Relaxed surfaces of VScO3 (Ibca)

Miller indices refer to the conventional cell with roughly a = 9.6 Å, b = 9.6 Å, c = 9.6 Å. A slab's termination, or an adsorbate's site, needn't be the most stable one. Unless it was free, the lattice is the bulk crystal's, which may come from another functional.

A (111) slab with OH added as an adsorbate (1 H, 73 O, 24 Sc and 24 V atoms, net moment 47 μB), relaxed in r2SCAN with the first 68 atoms held:
122
Lattice="13.5107 0 0 6.73 11.8305 0 0 0 22.4716" pbc="T T F"
O 13.484 2.143 6.32
O 8.318 11.073 6.349
O 18.73 11.206 6.255
O 6.637 8.243 6.502
O 6.508 2.311 6.638
O 8.546 5.025 6.65
O 3.566 2.027 6.651
O 10.364 2.413 6.66
O 5.184 5.265 6.679
O 11.59 4.859 6.796
O 17.208 7.975 6.759
O 11.849 11.339 6.762
Sc 8.486 3.006 7.027
Sc 6.981 6.321 7.024
V 13.558 0.191 7.095
Sc 10.531 0.432 7.145
V 4.849 3.36 7.128
Sc 1.695 2.79 7.163
V 8.149 9.298 7.15
Sc 3.215 0.064 7.337
V 6.639 0.548 7.255
V 12.124 3.044 7.346
V 10.153 6.004 7.269
V 3.55 6.172 7.307
Sc 18.618 9.407 7.264
Sc 13.191 5.972 7.501
O 11.658 7.393 7.486
V 15.607 8.828 7.545
Sc 11.896 9.411 7.498
O 15.053 6.858 7.555
O 13.922 9.743 7.595
O 8.508 0.899 7.789
O 3.067 4.279 7.816
O 8.708 7.424 7.77
O 16.795 10.357 7.918
O 13.872 4.095 8.034
O 9.884 9.833 8.018
O 12.088 1.103 8.225
O 6.785 10.258 8.232
O 1.551 1.122 8.272
O 5.321 3.235 8.993
O 8.323 3.326 8.997
O 6.644 6.076 9.025
O 6.497 0.305 9.2
O 10.295 5.899 9.278
O 3.672 6.389 9.311
O 3.721 0.154 9.442
O 11.76 3.483 9.389
O 13.201 6.211 9.485
O 15.435 8.843 9.53
O 18.373 8.822 9.476
O 12.01 9.252 9.51
Sc 13.858 10.211 9.748
V 8.252 1.298 9.771
Sc 3.644 4.339 9.806
Sc 15.187 6.807 9.783
Sc 8.487 6.918 9.754
V 11.59 7.328 9.802
V 6.793 4.18 9.986
V 13.549 4.18 9.986
V 10.158 10.096 9.986
V 16.914 10.096 9.986
V 1.997 1.033 10.169
Sc 5.099 1.443 10.218
Sc 11.91 1.554 10.189
Sc 9.943 4.021 10.166
V 5.335 7.063 10.2
Sc 6.459 9.981 10.224
O 18.383 11.329 10.442
O 9.874 8.2 10.534
O 8.31 10.945 10.48
O 15.426 11.352 10.532
O 13.887 2.166 10.561
O 15.356 4.897 10.585
O 9.894 1.96 10.657
O 3.292 2.454 10.695
O 7.088 8.056 10.765
O 6.933 2.279 10.946
O 5.263 5.039 10.972
O 8.262 5.128 10.978
O 12.08 7.251 11.724
O 15.05 7.262 11.736
O 13.492 9.869 11.736
O 13.246 4.373 11.853
O 10.441 10.343 11.965
O 10.508 4.065 12.124
O 17.009 9.817 12.071
O 4.865 0.91 12.207
O 5.068 7.462 12.174
O 11.992 1.443 12.348
O 6.39 10.392 12.384
V 18.225 11.35 12.429
Sc 8.418 10.795 12.495
O 1.871 0.986 12.577
V 15 5.344 12.593
Sc 10.403 8.24 12.629
V 10.067 2.187 12.678
V 3.379 2.337 12.698
Sc 13.763 2.527 12.656
V 6.95 7.843 12.714
Sc 15.208 10.803 12.666
V 8.742 4.99 12.839
Sc 16.593 7.916 12.82
V 12.161 10.862 12.808
Sc 6.596 2.04 12.943
Sc 5.117 5.348 12.943
V 13.546 8.138 12.864
Sc 11.921 5.354 13.037
O 15.516 3.553 13.138
O 9.871 0.362 13.215
O 8.489 8.835 13.204
O 8.389 3.095 13.287
O 5.025 3.327 13.293
O 16.748 5.964 13.34
O 7.083 6.065 13.319
O 10.058 6.288 13.339
O 6.936 0.09 13.44
O 13.662 6.36 13.625
O 12.033 9.105 13.635
O 14.993 8.943 13.678
O 12.507 3.593 14.171
H 12.814 3.706 15.074

A (111) slab with OH added as an adsorbate (1 H, 73 O, 24 Sc and 24 V atoms, net moment 47 μB), relaxed in r2SCAN with the first 68 atoms held:
122
Lattice="13.5107 0 0 6.73 11.8305 0 0 0 22.4716" pbc="T T F"
O 13.484 2.143 6.32
O 8.318 11.073 6.349
O 18.73 11.206 6.255
O 6.637 8.243 6.502
O 6.508 2.311 6.638
O 8.546 5.025 6.65
O 3.566 2.027 6.651
O 10.364 2.413 6.66
O 5.184 5.265 6.679
O 11.59 4.859 6.796
O 17.208 7.975 6.759
O 11.849 11.339 6.762
Sc 8.486 3.006 7.027
Sc 6.981 6.321 7.024
V 13.558 0.191 7.095
Sc 10.531 0.432 7.145
V 4.849 3.36 7.128
Sc 1.695 2.79 7.163
V 8.149 9.298 7.15
Sc 3.215 0.064 7.337
V 6.639 0.548 7.255
V 12.124 3.044 7.346
V 10.153 6.004 7.269
V 3.55 6.172 7.307
Sc 18.618 9.407 7.264
Sc 13.191 5.972 7.501
O 11.658 7.393 7.486
V 15.607 8.828 7.545
Sc 11.896 9.411 7.498
O 15.053 6.858 7.555
O 13.922 9.743 7.595
O 8.508 0.899 7.789
O 3.067 4.279 7.816
O 8.708 7.424 7.77
O 16.795 10.357 7.918
O 13.872 4.095 8.034
O 9.884 9.833 8.018
O 12.088 1.103 8.225
O 6.785 10.258 8.232
O 1.551 1.122 8.272
O 5.321 3.235 8.993
O 8.323 3.326 8.997
O 6.644 6.076 9.025
O 6.497 0.305 9.2
O 10.295 5.899 9.278
O 3.672 6.389 9.311
O 3.721 0.154 9.442
O 11.76 3.483 9.389
O 13.201 6.211 9.485
O 15.435 8.843 9.53
O 18.373 8.822 9.476
O 12.01 9.252 9.51
Sc 13.858 10.211 9.748
V 8.252 1.298 9.771
Sc 3.644 4.339 9.806
Sc 15.187 6.807 9.783
Sc 8.487 6.918 9.754
V 11.59 7.328 9.802
V 6.793 4.18 9.986
V 13.549 4.18 9.986
V 10.158 10.096 9.986
V 16.914 10.096 9.986
V 1.997 1.033 10.169
Sc 5.099 1.443 10.218
Sc 11.91 1.554 10.189
Sc 9.943 4.021 10.166
V 5.335 7.063 10.2
Sc 6.459 9.981 10.224
O 13.897 2.161 10.485
O 9.864 8.211 10.531
O 8.308 10.942 10.47
O 18.392 11.35 10.463
O 15.424 11.362 10.531
O 15.335 4.891 10.598
O 9.912 1.968 10.662
O 3.29 2.455 10.696
O 7.071 8.08 10.845
O 6.942 2.272 10.943
O 5.266 4.979 10.965
O 8.272 5.126 10.958
O 12.044 7.258 11.684
O 13.547 9.833 11.748
O 15.102 7.285 11.795
O 13.246 4.293 11.961
O 4.957 7.336 12.006
O 10.45 10.351 11.962
O 17.018 9.837 12.071
O 4.886 0.905 12.201
O 10.527 4.089 12.156
O 12.063 1.486 12.419
O 6.394 10.356 12.387
O 1.926 0.964 12.494
Sc 13.915 2.404 12.472
Sc 8.428 10.769 12.479
V 18.229 11.359 12.452
V 15.035 5.367 12.611
Sc 10.355 8.29 12.638
V 10.009 2.238 12.661
V 3.44 2.356 12.703
Sc 15.243 10.818 12.654
Sc 11.883 5.595 12.775
V 6.709 8.097 12.831
V 12.192 10.838 12.797
Sc 6.599 2.033 12.938
V 8.663 5.083 12.861
Sc 5.142 5.374 12.94
V 13.689 8.185 12.914
Sc 16.805 7.95 13.035
O 9.881 0.404 13.195
O 2.014 3.505 13.166
O 8.473 8.861 13.232
O 8.379 3.11 13.276
O 5.041 3.317 13.309
O 7.046 6.089 13.277
O 10.034 6.349 13.313
O 6.955 0.08 13.43
O 16.727 5.936 13.388
O 13.61 6.355 13.602
O 12.063 9.104 13.61
O 15.034 8.979 13.765
O 5.153 8.307 14.198
H 5.321 8.713 15.051

A (111) slab (72 O, 24 Sc and 24 V atoms, net moment 48 μB), relaxed in HSE06+D4 with the first 68 atoms held:
120
Lattice="13.5107 0 0 6.73 11.8305 0 0 0 22.4716" pbc="T T F"
O 13.484 2.143 6.32
O 8.318 11.073 6.349
O 18.73 11.206 6.255
O 6.637 8.243 6.502
O 6.508 2.311 6.638
O 8.546 5.025 6.65
O 3.566 2.027 6.651
O 10.364 2.413 6.66
O 5.184 5.265 6.679
O 11.59 4.859 6.796
O 17.208 7.975 6.759
O 11.849 11.339 6.762
Sc 8.486 3.006 7.027
Sc 6.981 6.321 7.024
V 13.558 0.191 7.095
Sc 10.531 0.432 7.145
V 4.849 3.36 7.128
Sc 1.695 2.79 7.163
V 8.149 9.298 7.15
Sc 3.215 0.064 7.337
V 6.639 0.548 7.255
V 12.124 3.044 7.346
V 10.153 6.004 7.269
V 3.55 6.172 7.307
Sc 18.618 9.407 7.264
Sc 13.191 5.972 7.501
O 11.658 7.393 7.486
V 15.607 8.828 7.545
Sc 11.896 9.411 7.498
O 15.053 6.858 7.555
O 13.922 9.743 7.595
O 8.508 0.899 7.789
O 3.067 4.279 7.816
O 8.708 7.424 7.77
O 16.795 10.357 7.918
O 13.872 4.095 8.034
O 9.884 9.833 8.018
O 12.088 1.103 8.225
O 6.785 10.258 8.232
O 1.551 1.122 8.272
O 5.321 3.235 8.993
O 8.323 3.326 8.997
O 6.644 6.076 9.025
O 6.497 0.305 9.2
O 10.295 5.899 9.278
O 3.672 6.389 9.311
O 3.721 0.154 9.442
O 11.76 3.483 9.389
O 13.201 6.211 9.485
O 15.435 8.843 9.53
O 18.373 8.822 9.476
O 12.01 9.252 9.51
Sc 13.858 10.211 9.748
V 8.252 1.298 9.771
Sc 3.644 4.339 9.806
Sc 15.187 6.807 9.783
Sc 8.487 6.918 9.754
V 11.59 7.328 9.802
V 6.793 4.18 9.986
V 13.549 4.18 9.986
V 10.158 10.096 9.986
V 16.914 10.096 9.986
V 1.997 1.033 10.169
Sc 5.099 1.443 10.218
Sc 11.91 1.554 10.189
Sc 9.943 4.021 10.166
V 5.335 7.063 10.2
Sc 6.459 9.981 10.224
O 18.4 11.35 10.435
O 13.895 2.152 10.478
O 9.864 8.206 10.518
O 8.307 10.933 10.456
O 15.44 11.358 10.485
O 15.331 4.877 10.56
O 9.91 1.975 10.65
O 3.298 2.467 10.681
O 7.085 8.049 10.753
O 6.928 2.291 10.935
O 5.274 5.029 10.958
O 8.272 5.122 10.952
O 12.017 7.233 11.684
O 15.011 7.253 11.724
O 13.532 9.918 11.724
O 13.219 4.262 11.919
O 10.426 10.355 11.943
O 17.032 9.83 12.022
O 4.87 0.938 12.187
O 10.509 4.074 12.15
O 5.08 7.457 12.176
O 12.037 1.5 12.397
Sc 13.904 2.387 12.448
O 6.404 10.442 12.354
V 18.22 11.35 12.41
O 1.93 0.96 12.452
Sc 8.42 10.773 12.451
V 10.031 2.184 12.644
V 14.97 5.318 12.601
Sc 10.379 8.292 12.615
V 3.429 2.345 12.675
V 6.957 7.819 12.687
Sc 15.202 10.775 12.677
V 8.735 4.996 12.831
Sc 11.884 5.566 12.775
Sc 16.565 7.929 12.792
V 13.545 8.151 12.846
V 12.158 10.877 12.79
Sc 6.597 2.032 12.922
Sc 5.095 5.359 12.916
O 1.979 3.469 13.145
O 9.877 0.377 13.16
O 8.466 8.848 13.184
O 8.395 3.076 13.258
O 5.02 3.328 13.275
O 7.06 6.042 13.293
O 16.733 5.951 13.269
O 10.023 6.334 13.28
O 6.943 0.113 13.415
O 13.584 6.223 13.615
O 11.998 9.121 13.591
O 15.118 8.985 13.679

A (111) slab with OH added as an adsorbate (1 H, 73 O, 24 Sc and 24 V atoms, net moment 47 μB), relaxed in HSE06+D4 with the first 68 atoms held:
122
Lattice="13.5107 0 0 6.73 11.8305 0 0 0 22.4716" pbc="T T F"
O 13.484 2.143 6.32
O 8.318 11.073 6.349
O 18.73 11.206 6.255
O 6.637 8.243 6.502
O 6.508 2.311 6.638
O 8.546 5.025 6.65
O 3.566 2.027 6.651
O 10.364 2.413 6.66
O 5.184 5.265 6.679
O 11.59 4.859 6.796
O 17.208 7.975 6.759
O 11.849 11.339 6.762
Sc 8.486 3.006 7.027
Sc 6.981 6.321 7.024
V 13.558 0.191 7.095
Sc 10.531 0.432 7.145
V 4.849 3.36 7.128
Sc 1.695 2.79 7.163
V 8.149 9.298 7.15
Sc 3.215 0.064 7.337
V 6.639 0.548 7.255
V 12.124 3.044 7.346
V 10.153 6.004 7.269
V 3.55 6.172 7.307
Sc 18.618 9.407 7.264
Sc 13.191 5.972 7.501
O 11.658 7.393 7.486
V 15.607 8.828 7.545
Sc 11.896 9.411 7.498
O 15.053 6.858 7.555
O 13.922 9.743 7.595
O 8.508 0.899 7.789
O 3.067 4.279 7.816
O 8.708 7.424 7.77
O 16.795 10.357 7.918
O 13.872 4.095 8.034
O 9.884 9.833 8.018
O 12.088 1.103 8.225
O 6.785 10.258 8.232
O 1.551 1.122 8.272
O 5.321 3.235 8.993
O 8.323 3.326 8.997
O 6.644 6.076 9.025
O 6.497 0.305 9.2
O 10.295 5.899 9.278
O 3.672 6.389 9.311
O 3.721 0.154 9.442
O 11.76 3.483 9.389
O 13.201 6.211 9.485
O 15.435 8.843 9.53
O 18.373 8.822 9.476
O 12.01 9.252 9.51
Sc 13.858 10.211 9.748
V 8.252 1.298 9.771
Sc 3.644 4.339 9.806
Sc 15.187 6.807 9.783
Sc 8.487 6.918 9.754
V 11.59 7.328 9.802
V 6.793 4.18 9.986
V 13.549 4.18 9.986
V 10.158 10.096 9.986
V 16.914 10.096 9.986
V 1.997 1.033 10.169
Sc 5.099 1.443 10.218
Sc 11.91 1.554 10.189
Sc 9.943 4.021 10.166
V 5.335 7.063 10.2
Sc 6.459 9.981 10.224
O 18.384 11.326 10.439
O 9.872 8.198 10.528
O 8.31 10.939 10.477
O 15.421 11.346 10.519
O 9.892 1.963 10.649
O 13.884 2.173 10.557
O 15.358 4.901 10.572
O 3.297 2.459 10.68
O 7.083 8.049 10.746
O 6.923 2.287 10.933
O 8.266 5.126 10.95
O 5.274 5.034 10.957
O 12.085 7.262 11.711
O 15.042 7.263 11.719
O 13.504 9.862 11.718
O 13.246 4.385 11.842
O 10.436 10.333 11.964
O 10.495 4.061 12.118
O 16.995 9.814 12.063
O 4.868 0.912 12.185
O 5.061 7.462 12.165
O 11.983 1.438 12.33
O 6.396 10.376 12.361
V 18.224 11.345 12.416
O 1.885 0.974 12.544
Sc 8.418 10.789 12.473
Sc 13.757 2.538 12.629
V 14.994 5.349 12.565
Sc 10.411 8.234 12.609
Sc 15.197 10.811 12.625
V 10.065 2.187 12.657
V 3.369 2.336 12.668
V 6.954 7.861 12.683
V 8.738 4.988 12.824
Sc 16.596 7.908 12.776
V 13.55 8.136 12.842
V 12.148 10.866 12.778
Sc 6.59 2.036 12.917
Sc 5.116 5.35 12.917
Sc 11.914 5.362 13.004
O 15.49 3.528 13.113
O 9.858 0.358 13.167
O 8.487 8.833 13.183
O 8.384 3.08 13.252
O 5.012 3.322 13.253
O 16.749 5.973 13.303
O 7.06 6.064 13.276
O 10.063 6.294 13.295
O 6.94 0.092 13.394
O 13.619 6.39 13.6
O 14.96 8.914 13.636
O 12.062 9.07 13.607
O 12.498 3.6 14.139
H 12.786 3.7 15.046

A (111) slab with OH added as an adsorbate (1 H, 73 O, 24 Sc and 24 V atoms, net moment 47 μB), relaxed in HSE06+D4 with the first 68 atoms held:
122
Lattice="13.5107 0 0 6.73 11.8305 0 0 0 22.4716" pbc="T T F"
O 13.484 2.143 6.32
O 8.318 11.073 6.349
O 18.73 11.206 6.255
O 6.637 8.243 6.502
O 6.508 2.311 6.638
O 8.546 5.025 6.65
O 3.566 2.027 6.651
O 10.364 2.413 6.66
O 5.184 5.265 6.679
O 11.59 4.859 6.796
O 17.208 7.975 6.759
O 11.849 11.339 6.762
Sc 8.486 3.006 7.027
Sc 6.981 6.321 7.024
V 13.558 0.191 7.095
Sc 10.531 0.432 7.145
V 4.849 3.36 7.128
Sc 1.695 2.79 7.163
V 8.149 9.298 7.15
Sc 3.215 0.064 7.337
V 6.639 0.548 7.255
V 12.124 3.044 7.346
V 10.153 6.004 7.269
V 3.55 6.172 7.307
Sc 18.618 9.407 7.264
Sc 13.191 5.972 7.501
O 11.658 7.393 7.486
V 15.607 8.828 7.545
Sc 11.896 9.411 7.498
O 15.053 6.858 7.555
O 13.922 9.743 7.595
O 8.508 0.899 7.789
O 3.067 4.279 7.816
O 8.708 7.424 7.77
O 16.795 10.357 7.918
O 13.872 4.095 8.034
O 9.884 9.833 8.018
O 12.088 1.103 8.225
O 6.785 10.258 8.232
O 1.551 1.122 8.272
O 5.321 3.235 8.993
O 8.323 3.326 8.997
O 6.644 6.076 9.025
O 6.497 0.305 9.2
O 10.295 5.899 9.278
O 3.672 6.389 9.311
O 3.721 0.154 9.442
O 11.76 3.483 9.389
O 13.201 6.211 9.485
O 15.435 8.843 9.53
O 18.373 8.822 9.476
O 12.01 9.252 9.51
Sc 13.858 10.211 9.748
V 8.252 1.298 9.771
Sc 3.644 4.339 9.806
Sc 15.187 6.807 9.783
Sc 8.487 6.918 9.754
V 11.59 7.328 9.802
V 6.793 4.18 9.986
V 13.549 4.18 9.986
V 10.158 10.096 9.986
V 16.914 10.096 9.986
V 1.997 1.033 10.169
Sc 5.099 1.443 10.218
Sc 11.91 1.554 10.189
Sc 9.943 4.021 10.166
V 5.335 7.063 10.2
Sc 6.459 9.981 10.224
O 13.894 2.163 10.478
O 9.863 8.21 10.52
O 8.309 10.938 10.465
O 18.387 11.347 10.458
O 15.419 11.355 10.516
O 15.329 4.891 10.575
O 9.909 1.971 10.652
O 3.294 2.46 10.684
O 7.069 8.079 10.83
O 6.932 2.275 10.932
O 8.279 5.123 10.934
O 5.275 4.967 10.954
O 12.034 7.251 11.665
O 13.562 9.819 11.728
O 15.095 7.283 11.778
O 13.237 4.292 11.942
O 4.96 7.326 12.005
O 10.445 10.342 11.957
O 10.519 4.082 12.148
O 17.002 9.832 12.056
O 4.881 0.909 12.183
O 12.055 1.479 12.398
Sc 13.912 2.401 12.449
O 6.4 10.363 12.36
V 18.227 11.343 12.435
O 1.923 0.959 12.466
Sc 8.428 10.76 12.458
V 10.01 2.23 12.642
V 15.023 5.358 12.592
Sc 10.357 8.283 12.618
Sc 15.231 10.823 12.612
V 3.435 2.346 12.677
Sc 11.875 5.596 12.747
V 8.664 5.077 12.843
V 6.71 8.089 12.807
V 12.176 10.834 12.768
Sc 6.594 2.027 12.913
Sc 5.138 5.368 12.915
V 13.693 8.177 12.885
Sc 16.813 7.928 12.991
O 9.872 0.394 13.148
O 1.991 3.482 13.135
O 8.376 3.092 13.242
O 7.029 6.078 13.248
O 8.472 8.865 13.203
O 5.027 3.304 13.276
O 10.035 6.347 13.276
O 6.958 0.079 13.379
O 16.735 5.938 13.351
O 13.579 6.375 13.575
O 12.085 9.068 13.575
O 14.993 8.948 13.729
O 5.149 8.341 14.162
H 5.305 8.711 15.03
